Relaxed structures from a DFT study of CCHCHCCHC adsorbed on Rh(111) precovered with 4.0 N per nm²

They can include metastable forms and reference structures, such as a clean host or a free molecule. Learned potentials proposed many of the starting structures, and made any amorphous part.

A slab (C6H3N4Rh64), relaxed in rev-vdW-DF2 with the first 32 atoms held:
77
Lattice="10.7803 0 0 -5.3901 9.336 0 0 0 25" pbc="T T F"
Rh 0 1.556 6
Rh 2.695 1.556 6
Rh 5.39 1.556 6
Rh 8.085 1.556 6
Rh -1.347 3.89 6
Rh 1.347 3.89 6
Rh 4.043 3.89 6
Rh 6.738 3.89 6
Rh -2.695 6.224 6
Rh 0 6.224 6
Rh 2.695 6.224 6
Rh 5.39 6.224 6
Rh -4.043 8.558 6
Rh -1.348 8.558 6
Rh 1.348 8.558 6
Rh 4.043 8.558 6
Rh 1.347 0.778 8.2
Rh 4.043 0.778 8.2
Rh 6.738 0.778 8.2
Rh 9.433 0.778 8.2
Rh 0 3.112 8.2
Rh 2.695 3.112 8.2
Rh 5.39 3.112 8.2
Rh 8.085 3.112 8.2
Rh -1.347 5.446 8.2
Rh 1.347 5.446 8.2
Rh 4.043 5.446 8.2
Rh 6.738 5.446 8.2
Rh -2.695 7.78 8.2
Rh 0 7.78 8.2
Rh 2.695 7.78 8.2
Rh 5.39 7.78 8.2
Rh 5.391 0.007 10.33
Rh 4.038 2.338 10.337
Rh -0.008 4.665 10.332
Rh -4.045 7.011 10.33
Rh 2.714 0.006 10.393
Rh 8.086 0.004 10.375
Rh -1.342 2.34 10.351
Rh 6.72 2.341 10.365
Rh 1.348 2.354 10.368
Rh -2.691 4.665 10.389
Rh 2.693 4.676 10.377
Rh 5.402 4.676 10.396
Rh -1.349 6.995 10.384
Rh 1.345 7.003 10.379
Rh 4.046 7.014 10.368
Rh 5.38 9.316 10.391
Rh 8.04 1.552 12.545
Rh 6.745 3.878 12.519
Rh 0.021 1.516 12.553
Rh 2.632 1.571 12.631
Rh 1.359 3.916 12.61
Rh 4.041 3.936 12.602
Rh -2.684 6.211 12.61
Rh 0.007 6.231 12.612
Rh 2.712 6.233 12.589
Rh -1.337 8.523 12.607
Rh 1.377 8.541 12.609
Rh -4.011 8.6 12.627
Rh 5.382 1.567 12.737
Rh 5.401 6.214 12.721
Rh -1.356 3.862 12.818
Rh 4.015 8.593 12.85
N 3.914 2.435 13.716
N -3.912 7.062 13.733
N 0.019 9.211 13.715
C 9.407 2.151 13.825
N 0.11 4.752 13.759
C 3.959 6.888 13.937
C 3.941 9.304 14.763
C 9.347 1.344 14.994
C 3.903 7.009 15.355
C 3.886 8.313 15.787
H 9.306 1.77 16.006
H 3.883 6.133 16.006
H 3.845 8.591 16.845

A slab (C6H3N4Rh64), relaxed in rev-vdW-DF2 with the first 32 atoms held:
77
Lattice="10.7803 0 0 -5.3901 9.336 0 0 0 25" pbc="T T F"
Rh 0 1.556 6
Rh 2.695 1.556 6
Rh 5.39 1.556 6
Rh 8.085 1.556 6
Rh -1.347 3.89 6
Rh 1.347 3.89 6
Rh 4.043 3.89 6
Rh 6.738 3.89 6
Rh -2.695 6.224 6
Rh 0 6.224 6
Rh 2.695 6.224 6
Rh 5.39 6.224 6
Rh -4.043 8.558 6
Rh -1.348 8.558 6
Rh 1.348 8.558 6
Rh 4.043 8.558 6
Rh 1.347 0.778 8.2
Rh 4.043 0.778 8.2
Rh 6.738 0.778 8.2
Rh 9.433 0.778 8.2
Rh 0 3.112 8.2
Rh 2.695 3.112 8.2
Rh 5.39 3.112 8.2
Rh 8.085 3.112 8.2
Rh -1.347 5.446 8.2
Rh 1.347 5.446 8.2
Rh 4.043 5.446 8.2
Rh 6.738 5.446 8.2
Rh -2.695 7.78 8.2
Rh 0 7.78 8.2
Rh 2.695 7.78 8.2
Rh 5.39 7.78 8.2
Rh -1.342 2.339 10.329
Rh 8.087 4.663 10.333
Rh 4.036 7.011 10.325
Rh -0.007 9.333 10.345
Rh 8.08 0.009 10.367
Rh 1.354 2.323 10.371
Rh 4.049 2.327 10.396
Rh 6.757 2.328 10.38
Rh 5.384 4.646 10.369
Rh -0.008 4.657 10.389
Rh 2.704 4.67 10.351
Rh -4.032 6.999 10.391
Rh -1.337 7.001 10.413
Rh 1.331 7.003 10.378
Rh -5.389 9.335 10.38
Rh -2.695 9.329 10.369
Rh 5.397 6.15 12.527
Rh 0.051 1.545 12.598
Rh 8.128 1.503 12.609
Rh 2.705 1.58 12.614
Rh 5.44 1.605 12.63
Rh 1.399 3.835 12.584
Rh 6.697 3.878 12.614
Rh -2.662 6.235 12.605
Rh 0.039 6.189 12.643
Rh 1.428 8.545 12.616
Rh 4.058 8.531 12.59
Rh 4.053 3.837 12.737
Rh -1.342 3.87 12.716
Rh 2.705 6.258 12.671
Rh -1.327 8.543 12.739
Rh -4.057 8.51 12.838
N 5.565 0.068 13.699
N 9.481 2.192 13.723
N 7.98 4.721 13.706
N 2.672 0.131 13.789
C 1.338 5.402 13.864
C 5.236 7.686 13.884
C 3.874 5.702 14.228
C 5.009 6.487 14.635
C 1.903 4.384 14.689
C 3.365 4.464 14.779
H 1.324 3.764 15.38
H 5.688 6.154 15.431
H 3.893 3.92 15.571

A slab (C6H3N4Rh64), relaxed in rev-vdW-DF2 with the first 32 atoms held:
77
Lattice="10.7803 0 0 -5.3901 9.336 0 0 0 25" pbc="T T F"
Rh 0 1.556 6
Rh 2.695 1.556 6
Rh 5.39 1.556 6
Rh 8.085 1.556 6
Rh -1.347 3.89 6
Rh 1.347 3.89 6
Rh 4.043 3.89 6
Rh 6.738 3.89 6
Rh -2.695 6.224 6
Rh 0 6.224 6
Rh 2.695 6.224 6
Rh 5.39 6.224 6
Rh -4.043 8.558 6
Rh -1.348 8.558 6
Rh 1.348 8.558 6
Rh 4.043 8.558 6
Rh 1.347 0.778 8.2
Rh 4.043 0.778 8.2
Rh 6.738 0.778 8.2
Rh 9.433 0.778 8.2
Rh 0 3.112 8.2
Rh 2.695 3.112 8.2
Rh 5.39 3.112 8.2
Rh 8.085 3.112 8.2
Rh -1.347 5.446 8.2
Rh 1.347 5.446 8.2
Rh 4.043 5.446 8.2
Rh 6.738 5.446 8.2
Rh -2.695 7.78 8.2
Rh 0 7.78 8.2
Rh 2.695 7.78 8.2
Rh 5.39 7.78 8.2
Rh 2.692 0.007 10.333
Rh 4.045 2.335 10.339
Rh 9.429 2.336 10.342
Rh -2.689 4.664 10.331
Rh 1.346 7.014 10.334
Rh -0.001 0.007 10.381
Rh 5.372 0.005 10.387
Rh 1.365 2.344 10.359
Rh 6.745 2.338 10.392
Rh -0.001 4.663 10.388
Rh 2.683 4.674 10.393
Rh 5.396 4.672 10.374
Rh -4.04 7 10.38
Rh -1.354 6.999 10.38
Rh 4.039 7.013 10.364
Rh 2.693 9.316 10.398
Rh 0.027 1.567 12.53
Rh 1.339 3.884 12.52
Rh 8.03 1.512 12.611
Rh 5.415 1.589 12.626
Rh 4.041 3.944 12.606
Rh 6.71 3.912 12.612
Rh -2.711 6.222 12.618
Rh -0.038 6.21 12.6
Rh 5.356 6.238 12.605
Rh -4.098 8.527 12.609
Rh -1.388 8.529 12.604
Rh 1.283 8.593 12.637
Rh 2.686 1.563 12.746
Rh 2.666 6.216 12.703
Rh -1.346 3.889 12.771
Rh 4.058 8.607 12.8
N 4.127 2.442 13.726
N 1.19 7.043 13.723
N -2.751 9.208 13.716
C -1.257 2.216 13.811
N 7.953 4.733 13.762
C 4.104 6.921 13.924
C 3.719 9.327 14.652
C 8.868 1.39 14.771
C 3.911 7.073 15.325
H 8.323 1.815 15.624
C 3.664 8.378 15.702
H 3.93 6.219 16.005
H 3.463 8.673 16.736

A slab (C6H3N4Rh64), relaxed in rev-vdW-DF2 with the first 32 atoms held:
77
Lattice="10.7803 0 0 -5.3901 9.336 0 0 0 25" pbc="T T F"
Rh 0 1.556 6
Rh 2.695 1.556 6
Rh 5.39 1.556 6
Rh 8.085 1.556 6
Rh -1.347 3.89 6
Rh 1.347 3.89 6
Rh 4.043 3.89 6
Rh 6.738 3.89 6
Rh -2.695 6.224 6
Rh 0 6.224 6
Rh 2.695 6.224 6
Rh 5.39 6.224 6
Rh -4.043 8.558 6
Rh -1.348 8.558 6
Rh 1.348 8.558 6
Rh 4.043 8.558 6
Rh 1.347 0.778 8.2
Rh 4.043 0.778 8.2
Rh 6.738 0.778 8.2
Rh 9.433 0.778 8.2
Rh 0 3.112 8.2
Rh 2.695 3.112 8.2
Rh 5.39 3.112 8.2
Rh 8.085 3.112 8.2
Rh -1.347 5.446 8.2
Rh 1.347 5.446 8.2
Rh 4.043 5.446 8.2
Rh 6.738 5.446 8.2
Rh -2.695 7.78 8.2
Rh 0 7.78 8.2
Rh 2.695 7.78 8.2
Rh 5.39 7.78 8.2
Rh 8.083 0.006 10.333
Rh 6.738 2.33 10.347
Rh 2.681 4.659 10.346
Rh 6.736 6.992 10.333
Rh 0.012 0.004 10.376
Rh 2.714 0.004 10.371
Rh 5.393 0.009 10.407
Rh -1.337 2.322 10.39
Rh 1.352 2.346 10.353
Rh 4.037 2.351 10.383
Rh -2.687 4.653 10.391
Rh 0.002 4.661 10.357
Rh 5.391 4.665 10.387
Rh -1.351 7.017 10.356
Rh 1.363 6.998 10.372
Rh 4.051 6.995 10.381
Rh 0.021 6.309 12.541
Rh -4.021 8.588 12.547
Rh -0.003 1.526 12.599
Rh 2.725 1.518 12.623
Rh 5.328 1.56 12.643
Rh -1.364 3.895 12.583
Rh 4.054 3.93 12.618
Rh 6.732 3.931 12.616
Rh 2.732 6.258 12.596
Rh 5.411 6.252 12.646
Rh 1.343 8.542 12.613
Rh 4.073 8.552 12.606
Rh 8.086 1.573 12.744
Rh -2.666 6.183 12.661
Rh -1.343 8.601 12.728
Rh 1.339 3.893 12.959
N 6.603 2.431 13.721
N 2.712 9.213 13.72
N 1.36 2.099 13.774
N 2.896 4.825 13.796
C -4.053 7.042 13.831
C -0.214 4.781 13.866
C -1.54 6.76 14.24
C -0.428 5.957 14.655
C -3.513 8.065 14.67
C -2.056 7.995 14.782
H -4.112 8.69 15.338
H 0.24 6.252 15.475
H -1.536 8.548 15.573

A slab (C6H3N4Rh64), relaxed in rev-vdW-DF2 with the first 32 atoms held:
77
Lattice="10.7803 0 0 -5.3901 9.336 0 0 0 25" pbc="T T F"
Rh 0 1.556 6
Rh 2.695 1.556 6
Rh 5.39 1.556 6
Rh 8.085 1.556 6
Rh -1.347 3.89 6
Rh 1.347 3.89 6
Rh 4.043 3.89 6
Rh 6.738 3.89 6
Rh -2.695 6.224 6
Rh 0 6.224 6
Rh 2.695 6.224 6
Rh 5.39 6.224 6
Rh -4.043 8.558 6
Rh -1.348 8.558 6
Rh 1.348 8.558 6
Rh 4.043 8.558 6
Rh 1.347 0.778 8.2
Rh 4.043 0.778 8.2
Rh 6.738 0.778 8.2
Rh 9.433 0.778 8.2
Rh 0 3.112 8.2
Rh 2.695 3.112 8.2
Rh 5.39 3.112 8.2
Rh 8.085 3.112 8.2
Rh -1.347 5.446 8.2
Rh 1.347 5.446 8.2
Rh 4.043 5.446 8.2
Rh 6.738 5.446 8.2
Rh -2.695 7.78 8.2
Rh 0 7.78 8.2
Rh 2.695 7.78 8.2
Rh 5.39 7.78 8.2
Rh 2.694 0.005 10.341
Rh -1.344 2.346 10.336
Rh 0 4.665 10.341
Rh 5.386 4.676 10.334
Rh -0.006 9.333 10.329
Rh 8.089 0.001 10.382
Rh 1.348 2.349 10.365
Rh 4.046 2.322 10.384
Rh 6.729 2.344 10.358
Rh -2.689 4.675 10.389
Rh 2.705 4.684 10.387
Rh -4.04 7 10.395
Rh -1.352 7.008 10.395
Rh 1.34 7.003 10.366
Rh 4.042 7.008 10.375
Rh 5.381 9.332 10.378
Rh 0.006 1.544 12.535
Rh 8.062 1.558 12.539
Rh -2.688 6.223 12.53
Rh 2.652 1.6 12.629
Rh 5.419 1.558 12.6
Rh 4.026 3.834 12.63
Rh 1.401 3.909 12.64
Rh 6.768 3.879 12.603
Rh 0.011 6.245 12.61
Rh 2.701 6.248 12.593
Rh -4.082 8.536 12.617
Rh 1.377 8.537 12.604
Rh 5.404 6.208 12.739
Rh -1.357 8.546 12.738
Rh -1.345 3.882 12.818
Rh 4.047 8.593 12.835
N 5.511 0.048 13.713
N 2.551 0.057 13.716
N 5.415 4.507 13.736
C 9.424 2.174 13.816
N 0.125 4.771 13.757
C 3.96 6.924 13.926
C 3.972 9.323 14.754
C 9.376 1.363 14.983
C 3.917 7.031 15.346
C 3.903 8.335 15.778
H 9.329 1.788 15.996
H 3.9 6.149 15.989
H 3.851 8.615 16.835

A slab (N4Rh64), relaxed in rev-vdW-DF2 with the first 32 atoms held:
68
Lattice="10.7803 0 0 -5.3901 9.336 0 0 0 25" pbc="T T F"
Rh 0 1.556 6
Rh 2.695 1.556 6
Rh 5.39 1.556 6
Rh 8.085 1.556 6
Rh -1.347 3.89 6
Rh 1.347 3.89 6
Rh 4.043 3.89 6
Rh 6.738 3.89 6
Rh -2.695 6.224 6
Rh 0 6.224 6
Rh 2.695 6.224 6
Rh 5.39 6.224 6
Rh -4.043 8.558 6
Rh -1.348 8.558 6
Rh 1.348 8.558 6
Rh 4.043 8.558 6
Rh 1.347 0.778 8.2
Rh 4.043 0.778 8.2
Rh 6.738 0.778 8.2
Rh 9.433 0.778 8.2
Rh 0 3.112 8.2
Rh 2.695 3.112 8.2
Rh 5.39 3.112 8.2
Rh 8.085 3.112 8.2
Rh -1.347 5.446 8.2
Rh 1.347 5.446 8.2
Rh 4.043 5.446 8.2
Rh 6.738 5.446 8.2
Rh -2.695 7.78 8.2
Rh 0 7.78 8.2
Rh 2.695 7.78 8.2
Rh 5.39 7.78 8.2
Rh 2.699 0.001 10.343
Rh 5.379 0.006 10.344
Rh -1.353 2.345 10.33
Rh -2.695 4.666 10.339
Rh 4.042 7.004 10.342
Rh -0.002 0.012 10.375
Rh 8.083 0.007 10.374
Rh 1.338 2.329 10.37
Rh 4.043 2.312 10.379
Rh 6.755 2.336 10.385
Rh -0.02 4.659 10.385
Rh 2.692 4.661 10.356
Rh 5.394 4.664 10.365
Rh -4.034 7.003 10.38
Rh -1.345 7.008 10.402
Rh 1.329 7.011 10.354
Rh 1.381 3.925 12.539
Rh 0.04 6.202 12.526
Rh 2.69 6.215 12.529
Rh 5.324 6.241 12.526
Rh 4.038 8.488 12.534
Rh 0.018 1.546 12.594
Rh 8.088 1.519 12.608
Rh 2.657 1.62 12.621
Rh 5.418 1.605 12.617
Rh 4.029 3.888 12.551
Rh 6.651 3.91 12.623
Rh -2.706 6.264 12.595
Rh -4.114 8.528 12.614
Rh 1.416 8.511 12.608
Rh -1.335 3.908 12.729
Rh -1.349 8.571 12.727
N 2.55 0.065 13.684
N 5.545 0.052 13.681
N 9.445 2.205 13.701
N 7.954 4.754 13.684
